Relaxed structures from a DFT study of an adlayer of tmeda on Si-terminated CoSi2(111)

They can include metastable forms and reference structures, such as a clean host or a free molecule. Learned potentials proposed many of the starting structures, and made any amorphous part.

A slab (C24Co48H64N8Si96), relaxed in rev-vdW-DF2 with the first 72 atoms held:
240
Lattice="13.1029 0 0 -6.5515 11.3475 0 0 0 30" pbc="T T F"
Si 4.368 0 6
Si 10.919 0 6
Si 1.092 1.891 6
Si 7.643 1.891 6
Si -2.184 3.783 6
Si 4.368 3.783 6
Si 1.092 5.674 6
Si 7.643 5.674 6
Si -2.184 7.565 6
Si 4.368 7.565 6
Si -5.46 9.456 6
Si 1.092 9.456 6
Co 2.184 0 6.772
Co 8.735 0 6.772
Co -1.092 1.891 6.772
Co 5.46 1.891 6.772
Co 2.184 3.783 6.772
Co 8.735 3.783 6.772
Co -1.092 5.674 6.772
Co 5.459 5.674 6.772
Co -4.368 7.565 6.772
Co 2.184 7.565 6.772
Co -1.092 9.456 6.772
Co 5.459 9.456 6.772
Si 0 0 7.544
Si 6.551 0 7.544
Si 3.276 1.891 7.544
Si 9.827 1.891 7.544
Si 0 3.783 7.544
Si 6.551 3.783 7.544
Si -3.276 5.674 7.544
Si 3.276 5.674 7.544
Si 0 7.565 7.544
Si 6.551 7.565 7.544
Si -3.276 9.456 7.544
Si 3.276 9.456 7.544
Si 2.184 0 9.088
Si 8.735 0 9.088
Si -1.092 1.891 9.088
Si 5.46 1.891 9.088
Si 2.184 3.783 9.088
Si 8.735 3.783 9.088
Si -1.092 5.674 9.088
Si 5.459 5.674 9.088
Si -4.368 7.565 9.088
Si 2.184 7.565 9.088
Si -1.092 9.456 9.088
Si 5.459 9.456 9.088
Co 0 0 9.861
Co 6.551 0 9.861
Co 3.276 1.891 9.861
Co 9.827 1.891 9.861
Co 0 3.783 9.861
Co 6.551 3.783 9.861
Co -3.276 5.674 9.861
Co 3.276 5.674 9.861
Co 0 7.565 9.861
Co 6.551 7.565 9.861
Co -3.276 9.456 9.861
Co 3.276 9.456 9.861
Si 4.368 0 10.633
Si 10.919 0 10.633
Si 1.092 1.891 10.633
Si 7.643 1.891 10.633
Si -2.184 3.783 10.633
Si 4.368 3.783 10.633
Si 1.092 5.674 10.633
Si 7.643 5.674 10.633
Si -2.184 7.565 10.633
Si 4.368 7.565 10.633
Si -5.46 9.456 10.633
Si 1.092 9.456 10.633
Si 3.275 1.888 12.187
Si 9.826 1.888 12.187
Si -0.002 3.779 12.185
Si 6.551 3.78 12.186
Si 3.274 5.671 12.187
Si 9.826 5.671 12.187
Si -0.002 7.562 12.187
Si 6.55 7.562 12.187
Si -3.278 9.453 12.186
Si 3.273 9.454 12.186
Si -0.001 11.345 12.187
Si 6.549 11.344 12.187
Co 1.091 1.888 12.937
Co 7.643 1.889 12.938
Co 4.367 3.78 12.937
Co 10.917 3.78 12.938
Co 1.09 5.671 12.937
Co 7.643 5.671 12.937
Co -2.186 7.563 12.936
Co 4.365 7.564 12.936
Co 1.09 9.454 12.938
Co 7.642 9.453 12.937
Co -2.186 11.343 12.936
Co 4.365 11.345 12.936
Si -1.092 1.892 13.714
Si 5.461 1.891 13.713
Si 2.179 3.78 13.713
Si 8.73 3.78 13.718
Si -1.092 5.668 13.715
Si 5.46 5.669 13.714
Si -4.366 7.566 13.718
Si 2.184 7.566 13.716
Si -1.097 9.453 13.719
Si 5.454 9.454 13.716
Si -4.367 11.342 13.717
Si 2.184 11.342 13.72
Si 4.369 -0.001 15.257
Si 10.919 0.002 15.257
Si 1.093 1.886 15.261
Si 7.645 1.886 15.261
Si 4.364 3.783 15.258
Si 10.912 3.783 15.261
Si 1.093 5.676 15.258
Si 7.646 5.676 15.257
Si -2.182 7.56 15.258
Si 4.367 7.563 15.259
Si 1.085 9.456 15.26
Si 7.638 9.457 15.259
Co -1.084 1.904 16.013
Co 5.469 1.9 16.01
Co 2.164 3.78 16.012
Co 8.712 3.78 16.02
Co -1.086 5.656 16.015
Co 5.466 5.659 16.012
Co -4.357 7.578 16.02
Co 2.191 7.578 16.017
Co -1.115 9.453 16.022
Co 5.438 9.455 16.016
Co -4.361 11.329 16.018
Co 2.19 11.329 16.023
Si 3.282 1.89 16.656
Si 9.831 1.89 16.663
Si 3.273 5.673 16.663
Si 9.826 5.673 16.67
Si 0.001 7.562 16.665
Si 6.558 7.562 16.655
Si -0.002 11.342 16.67
Si 6.547 11.345 16.667
Si -0.005 3.783 16.802
Si 6.538 3.782 16.797
Si -3.282 9.453 16.805
Si 3.267 9.455 16.808
H 8.024 2.317 18.656
H 1.563 2.381 18.671
H 4.981 8.228 18.68
H -1.673 8.131 18.829
H 3.508 0.205 18.925
H 6.865 5.827 18.941
H 9.908 0.165 18.999
H 11.173 2.938 19.012
N 0.013 3.758 18.959
N 6.535 3.755 18.972
H -1.852 4.723 19.05
H 4.699 4.774 19.033
H 0.257 5.843 18.962
N 3.3 9.416 19.011
N -3.28 9.466 19.012
H -5.168 10.388 19.05
H 0.017 1.673 19.137
H 4.568 2.998 19.052
H 8.34 4.835 19.081
H 1.777 4.907 19.084
H 3.525 7.339 19.121
H 1.457 8.398 19.115
H 7.903 8.604 19.085
H 1.34 10.175 19.077
H -1.526 10.631 19.107
H 4.952 10.722 19.103
H 6.461 1.673 19.162
H -3.231 7.391 19.218
C 0.706 2.501 19.361
C 7.188 2.474 19.364
C -1.39 3.801 19.432
C 5.138 3.853 19.447
C 7.299 4.934 19.42
C 0.731 4.962 19.421
C 4.12 8.23 19.376
C -2.576 10.693 19.43
C -2.573 8.239 19.46
C 1.906 9.327 19.496
C -4.681 9.495 19.472
C 3.911 10.679 19.458
H -1.411 3.788 20.531
H 5.112 3.871 20.549
H 0.67 5.045 20.518
H 7.247 5.032 20.518
H -2.635 10.826 20.525
H 1.884 9.348 20.598
H -4.739 9.524 20.575
H 3.87 10.762 20.559
H 8.296 1.397 20.829
H 1.828 1.464 20.842
C 1.267 2.431 20.776
C 7.778 2.388 20.766
H 9.445 6.051 20.78
H 5.404 7.301 20.795
C 4.694 8.167 20.785
H 8.568 3.15 20.878
H 2.018 3.226 20.915
H 2.454 6.68 20.903
C -2.156 8.232 20.935
H 11.92 1.344 20.959
H 5.289 1.414 21.016
H 5.309 9.063 20.974
H -1.26 8.861 21.06
N -1.816 6.88 21.376
H -2.948 8.671 21.589
C -3.006 6.096 21.662
C 3.024 6.778 21.837
C -0.617 1.41 21.898
C 5.878 1.464 21.941
N 0.297 2.541 21.866
N 6.839 2.554 21.875
H -2.72 5.067 21.928
H 3.722 5.91 21.908
N 3.727 8.053 21.877
H -0.083 0.44 22.047
H 6.372 0.473 22.088
H -0.01 7.456 22.275
H -3.597 6.524 22.508
C -0.921 6.892 22.521
H 11.766 1.537 22.72
H 2.316 6.721 22.676
H 5.185 1.631 22.778
H -0.634 5.859 22.774
C 0.98 2.693 23.141
C 7.556 2.692 23.132
H 1.623 3.586 23.116
H 8.233 3.558 23.084
C 4.388 8.234 23.16
H 4.874 9.221 23.193
H 1.62 1.814 23.39
H 8.166 1.789 23.377
H -1.384 7.353 23.426
H 5.167 7.458 23.352
H 0.243 2.817 23.948
H 6.844 2.854 23.954
H 3.649 8.184 23.972

A slab (C24Co48H64N8Si96), relaxed in rev-vdW-DF2 with the first 72 atoms held:
240
Lattice="13.1029 0 0 -6.5515 11.3475 0 0 0 30" pbc="T T F"
Si 4.368 0 6
Si 10.919 0 6
Si 1.092 1.891 6
Si 7.643 1.891 6
Si -2.184 3.783 6
Si 4.368 3.783 6
Si 1.092 5.674 6
Si 7.643 5.674 6
Si -2.184 7.565 6
Si 4.368 7.565 6
Si -5.46 9.456 6
Si 1.092 9.456 6
Co 2.184 0 6.772
Co 8.735 0 6.772
Co -1.092 1.891 6.772
Co 5.46 1.891 6.772
Co 2.184 3.783 6.772
Co 8.735 3.783 6.772
Co -1.092 5.674 6.772
Co 5.459 5.674 6.772
Co -4.368 7.565 6.772
Co 2.184 7.565 6.772
Co -1.092 9.456 6.772
Co 5.459 9.456 6.772
Si 0 0 7.544
Si 6.551 0 7.544
Si 3.276 1.891 7.544
Si 9.827 1.891 7.544
Si 0 3.783 7.544
Si 6.551 3.783 7.544
Si -3.276 5.674 7.544
Si 3.276 5.674 7.544
Si 0 7.565 7.544
Si 6.551 7.565 7.544
Si -3.276 9.456 7.544
Si 3.276 9.456 7.544
Si 2.184 0 9.088
Si 8.735 0 9.088
Si -1.092 1.891 9.088
Si 5.46 1.891 9.088
Si 2.184 3.783 9.088
Si 8.735 3.783 9.088
Si -1.092 5.674 9.088
Si 5.459 5.674 9.088
Si -4.368 7.565 9.088
Si 2.184 7.565 9.088
Si -1.092 9.456 9.088
Si 5.459 9.456 9.088
Co 0 0 9.861
Co 6.551 0 9.861
Co 3.276 1.891 9.861
Co 9.827 1.891 9.861
Co 0 3.783 9.861
Co 6.551 3.783 9.861
Co -3.276 5.674 9.861
Co 3.276 5.674 9.861
Co 0 7.565 9.861
Co 6.551 7.565 9.861
Co -3.276 9.456 9.861
Co 3.276 9.456 9.861
Si 4.368 0 10.633
Si 10.919 0 10.633
Si 1.092 1.891 10.633
Si 7.643 1.891 10.633
Si -2.184 3.783 10.633
Si 4.368 3.783 10.633
Si 1.092 5.674 10.633
Si 7.643 5.674 10.633
Si -2.184 7.565 10.633
Si 4.368 7.565 10.633
Si -5.46 9.456 10.633
Si 1.092 9.456 10.633
Si 3.274 1.889 12.186
Si 9.825 1.889 12.186
Si -0.001 3.78 12.187
Si 6.55 3.78 12.187
Si 3.274 5.672 12.186
Si 9.825 5.672 12.186
Si -0.002 7.563 12.186
Si 6.55 7.563 12.186
Si -3.277 9.454 12.187
Si 3.274 9.454 12.187
Si -0.002 11.346 12.186
Si 6.549 11.346 12.186
Co 1.091 1.889 12.938
Co 7.643 1.889 12.938
Co 4.365 3.781 12.936
Co 10.917 3.782 12.936
Co 1.09 5.672 12.937
Co 7.642 5.672 12.937
Co -2.184 7.563 12.938
Co 4.367 7.563 12.938
Co 1.089 9.455 12.936
Co 7.641 9.455 12.936
Co -2.185 11.346 12.937
Co 4.366 11.346 12.937
Si 5.46 1.888 13.714
Si 12.011 1.888 13.713
Si 2.184 3.785 13.718
Si 8.736 3.785 13.718
Si -1.097 5.672 13.716
Si 5.454 5.672 13.717
Si 2.184 7.561 13.714
Si 8.735 7.561 13.713
Si -1.091 9.459 13.718
Si 5.46 9.459 13.718
Si -4.373 11.346 13.716
Si 2.179 11.346 13.717
Si 4.362 0.002 15.26
Si 10.914 0.002 15.26
Si 1.093 1.897 15.26
Si 7.645 1.897 15.261
Si -2.184 3.782 15.257
Si 4.368 3.782 15.257
Si 1.087 5.676 15.259
Si 7.638 5.676 15.26
Si -2.182 7.57 15.26
Si 4.369 7.57 15.26
Si -5.459 9.456 15.257
Si 1.092 9.456 15.257
Co 2.162 0.002 16.017
Co 8.713 0.001 16.018
Co -1.084 1.878 16.012
Co 5.467 1.878 16.012
Co 2.191 3.799 16.02
Co 8.743 3.799 16.02
Co -1.114 5.675 16.017
Co 5.438 5.675 16.018
Co -4.36 7.551 16.012
Co 2.191 7.551 16.012
Co -1.084 9.472 16.02
Co 5.467 9.472 16.02
Si 3.279 1.893 16.668
Si 9.831 1.893 16.667
Si -0.002 3.785 16.659
Si 6.55 3.785 16.66
Si 0.003 7.567 16.667
Si 6.555 7.567 16.667
Si -3.277 9.459 16.659
Si 3.274 9.459 16.659
Si 6.543 0 16.804
Si 13.095 0.001 16.803
Si 3.268 5.674 16.804
Si 9.819 5.674 16.803
H 1.491 1.474 18.666
H 8.058 1.456 18.667
H -1.778 7.142 18.665
H 4.787 7.127 18.664
N 0.006 0.033 18.983
N 6.558 0.032 18.985
H 3.605 3.633 18.97
H 10.18 3.638 18.969
H 1.441 4.7 19.049
H 8.003 4.679 19.048
N -3.269 5.708 18.984
N 3.283 5.707 18.986
H 0.337 9.306 18.968
H 6.912 9.312 18.966
H 4.731 10.345 19.046
H -1.832 10.364 19.047
H 4.592 0.793 19.062
H 11.134 0.772 19.057
H -0.081 2.117 19.14
H 6.494 2.116 19.144
H -1.454 4.639 19.115
H 5.087 4.618 19.112
H 1.321 6.477 19.065
H 7.862 6.455 19.059
H -3.347 7.792 19.14
H 3.226 7.792 19.145
H -4.726 10.32 19.115
H 1.814 10.297 19.113
C 0.646 1.323 19.365
C 7.213 1.314 19.367
C -2.499 4.537 19.443
C 4.041 4.528 19.443
C -2.623 6.995 19.365
C 3.943 6.987 19.367
C -5.771 10.213 19.442
C 0.769 10.203 19.443
C 1.885 5.619 19.462
C 8.437 5.605 19.459
C -1.391 11.286 19.46
C 5.16 11.272 19.457
H -2.557 4.448 20.542
H 3.985 4.439 20.542
H -5.83 10.123 20.54
H 0.711 10.113 20.541
H 1.859 5.605 20.564
H 8.41 5.593 20.561
H -1.419 11.272 20.562
H 5.132 11.261 20.559
C 1.217 1.436 20.774
C 7.787 1.419 20.775
H 1.739 2.426 20.821
H 8.321 2.403 20.822
C -2.05 7.107 20.773
C 4.522 7.09 20.772
H -1.524 8.094 20.818
H 5.059 8.072 20.818
H 8.563 0.648 20.915
H 2.001 0.674 20.917
H -1.269 6.341 20.916
H 5.295 6.316 20.911
H -1.283 2.408 20.957
H 5.301 2.424 20.965
H -4.546 8.091 20.958
H 2.041 8.106 20.969
N 0.261 1.301 21.872
N 6.831 1.294 21.874
C -0.704 2.39 21.89
C 5.88 2.395 21.897
N -3.006 6.977 21.872
N 3.568 6.969 21.875
C -3.966 8.071 21.89
C 2.622 8.075 21.9
H -0.215 3.386 22.012
H 6.382 3.385 22.021
H -3.471 9.065 22.01
H 3.129 9.062 22.023
H 11.695 2.248 22.724
H 5.175 2.259 22.73
H 1.919 7.941 22.735
H 8.434 7.933 22.725
H 1.643 0.345 23.131
H 8.203 0.316 23.128
C 0.959 1.206 23.144
C 7.53 1.187 23.145
H -1.627 6.016 23.131
H 4.939 5.986 23.125
C -2.307 6.881 23.143
C 4.27 6.859 23.143
H 1.558 2.12 23.37
H 8.142 2.092 23.373
H -1.702 7.792 23.368
H 4.887 7.762 23.369
H 0.234 1.063 23.959
H 6.805 1.051 23.96
H -3.031 6.742 23.959
H 3.547 6.727 23.961
